Relaxed structures: P63/mmc AlTi4N3(0001) on P63/mmc PdTe(10-10)

16 cells of AlTi4N3(0001) on 5 of PdTe(10-10), with [11-20] along [0001]; the film is strained by +1.0% and −4.2% in the plane and +1.2% along its normal. The learned potential PET-MAD placed the film on the substrate, for up to three pairs of terminations. DFT then relaxed up to 6 Å on each side of the interface, with the rest of the substrate held and the rest of the film rigid, and the same atoms of each slab alone.

The interface (16 Al, 48 N, 40 Pd, 40 Te and 64 Ti atoms), relaxed in r2SCAN+rVV10:
208
Lattice="0 5.7084 0 -20.8504 0 0 0 0 38.4" pbc="T T F"
Te -20.843 1.414 6.961
Te -16.674 1.414 6.961
Te -12.503 1.414 6.961
Te -8.333 1.414 6.961
Te -4.163 1.414 6.961
Pd -18.76 0.009 8.165
Pd -14.59 0.009 8.165
Pd -10.42 0.009 8.165
Pd -6.25 0.009 8.165
Pd -2.08 0.009 8.165
Pd -18.758 2.82 8.16
Pd -14.588 2.82 8.16
Pd -10.418 2.82 8.16
Pd -6.248 2.82 8.16
Pd -2.078 2.82 8.16
Te -20.845 4.269 9.18
Te -16.675 4.269 9.18
Te -12.505 4.269 9.18
Te -8.335 4.269 9.18
Te -4.165 4.269 9.18
Te -18.764 1.422 10.557
Te -14.594 1.422 10.557
Te -10.424 1.422 10.557
Te -6.254 1.422 10.557
Te -2.084 1.422 10.557
Pd -16.681 2.861 11.688
Pd -12.511 2.861 11.688
Pd -8.341 2.861 11.688
Pd -4.171 2.861 11.688
Pd -0.001 2.861 11.688
Pd -16.68 5.695 11.685
Pd -12.51 5.695 11.685
Pd -8.34 5.695 11.685
Pd -4.17 5.695 11.685
Pd 0 5.695 11.685
Te -18.765 4.281 12.883
Te -14.595 4.281 12.883
Te -10.425 4.281 12.883
Te -6.255 4.281 12.883
Te -2.085 4.281 12.883
Te -16.68 1.427 14.087
Te -12.51 1.427 14.087
Te -8.34 1.427 14.087
Te -4.17 1.427 14.087
Te 0 1.427 14.087
Pd -18.72 2.951 15.194
Pd -6.168 5.635 15.201
Pd -2.084 5.604 15.191
Pd -18.761 0.068 15.322
Pd -10.423 0.106 15.344
Pd -6.269 2.805 15.314
Pd -2.07 2.764 15.337
Pd -14.558 0.08 15.412
Pd -14.605 2.938 15.401
Pd -10.5 2.929 15.352
Te -20.829 4.257 16.369
Te -8.372 4.399 16.379
Te -4.176 4.181 16.464
Te -16.657 4.359 16.51
Te -12.455 4.401 16.52
Te -6.958 1.212 17.443
Te -18.368 1.713 17.499
Te -2.523 1.051 17.575
Te -14.675 1.532 17.742
Te -10.813 1.687 18.011
Pd -16.718 0.739 19.699
Pd -8.645 1.91 19.668
Pd -12.823 2.181 19.721
Pd -16.962 3.487 19.741
Te -1.278 3.487 19.722
Te -5.961 3.636 19.708
Te -14.429 4.468 19.716
Te -19.216 5.065 19.726
Pd -1.065 0.679 19.844
Pd -3.639 2.144 19.841
Te -9.235 4.751 19.782
Pd -3.59 5.051 19.792
Pd -11.897 5.265 19.778
Pd -6.088 0.744 19.888
Pd -19.443 2.143 19.866
Ti -10.599 2.108 21.817
Ti -13.189 0.681 21.933
Ti -15.792 2.125 21.884
Ti -18.393 0.716 22.001
Ti -7.989 0.671 21.955
Ti -2.772 0.7 21.98
Ti -5.375 2.105 22.033
Ti -0.171 2.108 22.031
Ti -18.414 3.525 22
Ti -13.17 3.537 21.994
Ti -7.994 3.516 21.962
Ti -2.803 3.56 22.039
Ti -15.835 4.973 21.985
Ti -5.37 4.996 22.037
Ti -0.162 4.978 21.992
Ti -10.617 4.948 22.068
N -20.123 0.684 23.131
N -14.916 0.692 23.079
N -9.724 0.689 23.088
N -17.49 2.126 23.111
N -12.308 2.096 23.103
N -7.108 2.102 23.12
N -1.903 2.127 23.141
N -14.917 3.54 23.103
N -9.72 3.508 23.108
N -20.135 3.554 23.135
N -7.113 4.948 23.11
N -17.55 4.976 23.126
N -1.894 4.978 23.138
N -4.485 0.699 23.159
N -4.519 3.545 23.159
N -12.345 4.973 23.15
Ti -16.629 0.697 24.327
Ti -11.431 0.691 24.332
Ti -14.046 2.104 24.326
Ti -8.838 2.102 24.318
Ti -16.639 3.541 24.335
Ti -11.424 3.524 24.343
Ti -14.038 4.97 24.336
Ti -8.819 4.957 24.342
Ti -6.235 0.678 24.35
Ti -1.008 0.691 24.353
Ti -19.244 2.118 24.352
Ti -3.609 2.118 24.365
Ti -6.23 3.539 24.358
Ti -0.998 3.547 24.362
Ti -19.249 4.971 24.357
Ti -3.614 4.975 24.367
N -18.369 0.689 25.619
N -13.167 0.687 25.612
N -7.963 0.682 25.614
N -2.737 0.69 25.628
N -15.765 2.116 25.611
N -10.559 2.108 25.613
N -5.354 2.111 25.626
N -0.13 2.115 25.622
N -18.372 3.542 25.621
N -13.168 3.538 25.609
N -7.961 3.535 25.614
N -2.741 3.544 25.628
N -15.772 4.969 25.613
N -10.563 4.964 25.613
N -5.351 4.965 25.626
N -0.128 4.971 25.624
Ti -20.112 0.686 26.874
Ti -14.9 0.686 26.874
Ti -9.687 0.686 26.874
Ti -4.475 0.686 26.874
Ti -17.506 2.113 26.874
Ti -12.293 2.113 26.874
Ti -7.081 2.113 26.874
Ti -1.868 2.113 26.874
Ti -20.112 3.541 26.874
Ti -14.9 3.541 26.874
Ti -9.687 3.541 26.874
Ti -4.475 3.541 26.874
Ti -17.506 4.968 26.874
Ti -12.293 4.968 26.874
Ti -7.081 4.968 26.874
Ti -1.868 4.968 26.874
N -16.619 0.686 28.085
N -11.406 0.686 28.085
N -6.193 0.686 28.085
N -0.981 0.686 28.085
N -19.225 2.113 28.085
N -14.012 2.113 28.085
N -8.8 2.113 28.085
N -3.587 2.113 28.085
N -16.619 3.54 28.085
N -11.406 3.54 28.085
N -6.193 3.54 28.085
N -0.981 3.54 28.085
N -19.225 4.967 28.085
N -14.012 4.967 28.085
N -8.8 4.967 28.085
N -3.587 4.967 28.085
Ti -18.34 0.685 29.253
Ti -13.127 0.685 29.253
Ti -7.915 0.685 29.253
Ti -2.702 0.685 29.253
Ti -15.734 2.112 29.253
Ti -10.521 2.112 29.253
Ti -5.309 2.112 29.253
Ti -0.096 2.112 29.253
Ti -18.34 3.539 29.253
Ti -13.127 3.539 29.253
Ti -7.915 3.539 29.253
Ti -2.702 3.539 29.253
Ti -15.734 4.967 29.253
Ti -10.521 4.967 29.253
Ti -5.309 4.967 29.253
Ti -0.096 4.967 29.253
Al -20.027 0.68 31.487
Al -14.814 0.68 31.487
Al -9.602 0.68 31.487
Al -4.389 0.68 31.487
Al -17.421 2.107 31.487
Al -12.208 2.107 31.487
Al -6.995 2.107 31.487
Al -1.783 2.107 31.487
Al -20.027 3.534 31.487
Al -14.814 3.534 31.487
Al -9.602 3.534 31.487
Al -4.389 3.534 31.487
Al -17.421 4.961 31.487
Al -12.208 4.961 31.487
Al -6.995 4.961 31.487
Al -1.783 4.961 31.487

The strained slab of P63/mmc AlTi4N3(0001) alone (16 Al, 48 N and 64 Ti atoms), relaxed in r2SCAN+rVV10:
128
Lattice="0 5.7084 0 -20.8504 0 0 0 0 23.04" pbc="T T F"
Ti -18.408 0.683 6.786
Ti -13.196 0.683 6.786
Ti -7.983 0.683 6.786
Ti -2.77 0.683 6.786
Ti -15.802 2.11 6.786
Ti -10.589 2.11 6.786
Ti -5.377 2.11 6.786
Ti -0.164 2.11 6.786
Ti -18.408 3.538 6.786
Ti -13.196 3.538 6.786
Ti -7.983 3.538 6.785
Ti -2.77 3.538 6.786
Ti -15.802 4.965 6.786
Ti -10.589 4.965 6.786
Ti -5.377 4.965 6.786
Ti -0.164 4.965 6.785
N -20.136 0.683 7.922
N -14.923 0.683 7.922
N -9.71 0.683 7.922
N -4.498 0.683 7.922
N -17.529 2.111 7.922
N -12.317 2.111 7.922
N -7.104 2.111 7.922
N -1.891 2.111 7.922
N -20.136 3.538 7.922
N -14.923 3.538 7.922
N -9.71 3.538 7.922
N -4.498 3.538 7.922
N -17.529 4.965 7.922
N -12.317 4.965 7.922
N -7.104 4.965 7.922
N -1.891 4.965 7.922
Ti -16.645 0.683 9.143
Ti -11.433 0.683 9.143
Ti -6.22 0.683 9.143
Ti -1.008 0.683 9.143
Ti -19.252 2.111 9.143
Ti -14.039 2.11 9.143
Ti -8.826 2.111 9.143
Ti -3.614 2.111 9.143
Ti -16.645 3.538 9.143
Ti -11.433 3.538 9.143
Ti -6.22 3.538 9.143
Ti -1.008 3.538 9.143
Ti -19.252 4.965 9.143
Ti -14.039 4.965 9.143
Ti -8.826 4.965 9.143
Ti -3.614 4.965 9.143
N -18.378 0.683 10.421
N -13.166 0.683 10.421
N -7.953 0.683 10.421
N -2.74 0.683 10.421
N -15.772 2.111 10.421
N -10.559 2.111 10.421
N -5.347 2.111 10.42
N -0.134 2.111 10.421
N -18.378 3.538 10.421
N -13.166 3.538 10.421
N -7.953 3.538 10.421
N -2.74 3.538 10.421
N -15.772 4.965 10.421
N -10.559 4.965 10.421
N -5.347 4.965 10.421
N -0.134 4.965 10.421
Ti -20.113 0.684 11.673
Ti -14.901 0.684 11.673
Ti -9.688 0.684 11.673
Ti -4.475 0.684 11.673
Ti -17.507 2.111 11.673
Ti -12.294 2.111 11.673
Ti -7.082 2.111 11.673
Ti -1.869 2.111 11.673
Ti -20.113 3.538 11.673
Ti -14.901 3.538 11.673
Ti -9.688 3.538 11.673
Ti -4.475 3.538 11.673
Ti -17.507 4.965 11.673
Ti -12.294 4.965 11.673
Ti -7.082 4.965 11.673
Ti -1.869 4.965 11.673
N -16.619 0.683 12.884
N -11.407 0.683 12.884
N -6.194 0.683 12.884
N -0.982 0.683 12.884
N -19.226 2.111 12.884
N -14.013 2.111 12.884
N -8.8 2.111 12.884
N -3.588 2.111 12.884
N -16.619 3.538 12.884
N -11.407 3.538 12.884
N -6.194 3.538 12.884
N -0.982 3.538 12.884
N -19.226 4.965 12.884
N -14.013 4.965 12.884
N -8.8 4.965 12.884
N -3.588 4.965 12.884
Ti -18.341 0.683 14.052
Ti -13.128 0.683 14.052
Ti -7.916 0.683 14.052
Ti -2.703 0.683 14.052
Ti -15.735 2.11 14.052
Ti -10.522 2.11 14.052
Ti -5.309 2.11 14.052
Ti -0.097 2.11 14.052
Ti -18.341 3.537 14.052
Ti -13.128 3.537 14.052
Ti -7.916 3.537 14.052
Ti -2.703 3.537 14.052
Ti -15.735 4.964 14.052
Ti -10.522 4.964 14.052
Ti -5.309 4.964 14.052
Ti -0.097 4.964 14.052
Al -20.028 0.677 16.286
Al -14.815 0.677 16.286
Al -9.602 0.677 16.286
Al -4.39 0.677 16.286
Al -17.421 2.104 16.286
Al -12.209 2.104 16.286
Al -6.996 2.104 16.286
Al -1.784 2.104 16.286
Al -20.028 3.531 16.286
Al -14.815 3.531 16.286
Al -9.602 3.531 16.286
Al -4.39 3.531 16.286
Al -17.421 4.958 16.286
Al -12.209 4.958 16.286
Al -6.996 4.958 16.286
Al -1.784 4.958 16.286
